Relaxed structures: P63mc AlN(10-10) on Pmn21 Cu2HgSiS4(110)

4 cells of AlN(10-10) on 1 of Cu2HgSiS4(110), with [1-210] along [001]; the film is strained by +0.7% and −0.1% in the plane and −0.2% along its normal. The learned potential PET-MAD placed the film on the substrate, for up to three pairs of terminations. DFT then relaxed up to 6 Å on each side of the interface, with the rest of the substrate held and the rest of the film rigid, and the same atoms of each slab alone.

The strained slab of P63mc AlN(10-10) alone (56 Al and 56 N atoms), relaxed in r2SCAN+rVV10:
112
Lattice="6.249 0 0 0 9.9333 0 0 0 30.24" pbc="T T F"
N 2.666 0.01 6.684
N 5.79 0.01 6.684
N 2.666 4.977 6.684
N 5.79 4.977 6.684
Al 2.666 3.226 6.879
Al 5.79 3.226 6.879
Al 2.666 8.193 6.879
Al 5.79 8.193 6.879
Al 1.103 0.59 7.439
Al 4.228 0.59 7.439
Al 1.103 5.556 7.439
Al 4.228 5.556 7.439
N 1.103 2.49 7.509
N 4.228 2.49 7.509
N 1.103 7.457 7.509
N 4.228 7.457 7.509
N 1.103 0.034 9.317
N 4.228 0.034 9.317
Al 1.103 3.115 9.347
Al 4.228 3.115 9.347
N 1.103 5.001 9.317
N 4.228 5.001 9.317
Al 1.103 8.081 9.347
Al 4.228 8.081 9.347
Al 2.666 0.608 10.187
Al 5.79 0.608 10.187
N 2.666 2.514 10.196
N 5.79 2.514 10.196
Al 2.666 5.575 10.187
Al 5.79 5.575 10.187
N 2.666 7.48 10.196
N 5.79 7.48 10.196
N 2.666 0.037 11.996
N 5.79 0.037 11.996
Al 2.666 3.105 11.992
Al 5.79 3.105 11.992
N 2.666 5.004 11.996
N 5.79 5.004 11.996
Al 2.666 8.071 11.992
Al 5.79 8.071 11.992
Al 1.103 0.621 12.885
Al 4.227 0.621 12.885
N 1.104 2.52 12.881
N 4.228 2.52 12.881
Al 1.103 5.588 12.885
Al 4.227 5.588 12.885
N 1.104 7.486 12.881
N 4.228 7.486 12.881
N 1.103 0.037 14.678
N 4.228 0.037 14.678
Al 1.104 3.105 14.674
Al 4.228 3.105 14.674
N 1.103 5.004 14.678
N 4.228 5.004 14.678
Al 1.104 8.071 14.674
Al 4.228 8.071 14.674
Al 2.665 0.621 15.566
Al 5.79 0.621 15.566
N 2.666 2.52 15.562
N 5.79 2.52 15.562
Al 2.665 5.588 15.566
Al 5.79 5.588 15.566
N 2.666 7.486 15.562
N 5.79 7.486 15.562
N 2.666 0.037 17.359
N 5.79 0.037 17.359
Al 2.666 3.105 17.355
Al 5.79 3.105 17.355
N 2.666 5.004 17.359
N 5.79 5.004 17.359
Al 2.666 8.071 17.355
Al 5.79 8.071 17.355
Al 1.103 0.621 18.248
Al 4.227 0.621 18.248
N 1.104 2.52 18.244
N 4.228 2.52 18.244
Al 1.103 5.588 18.248
Al 4.227 5.588 18.248
N 1.104 7.486 18.244
N 4.228 7.486 18.244
N 1.103 0.028 20.044
N 4.227 0.028 20.044
Al 1.103 3.091 20.044
Al 4.228 3.091 20.044
N 1.103 4.995 20.044
N 4.227 4.995 20.044
Al 1.103 8.057 20.044
Al 4.228 8.057 20.044
Al 2.665 0.633 20.885
Al 5.789 0.633 20.885
N 2.665 2.519 20.918
N 5.79 2.519 20.918
Al 2.665 5.599 20.885
Al 5.789 5.599 20.885
N 2.665 7.485 20.918
N 5.79 7.485 20.918
N 2.665 0.008 22.733
N 5.789 0.008 22.733
N 2.665 4.975 22.733
N 5.789 4.975 22.733
Al 2.664 3.075 22.791
Al 5.789 3.075 22.791
Al 2.664 8.042 22.791
Al 5.789 8.042 22.791
Al 1.101 0.743 23.357
Al 4.226 0.743 23.357
Al 1.101 5.71 23.357
Al 4.226 5.71 23.357
N 1.101 2.495 23.548
N 4.226 2.495 23.548
N 1.101 7.462 23.548
N 4.226 7.462 23.548
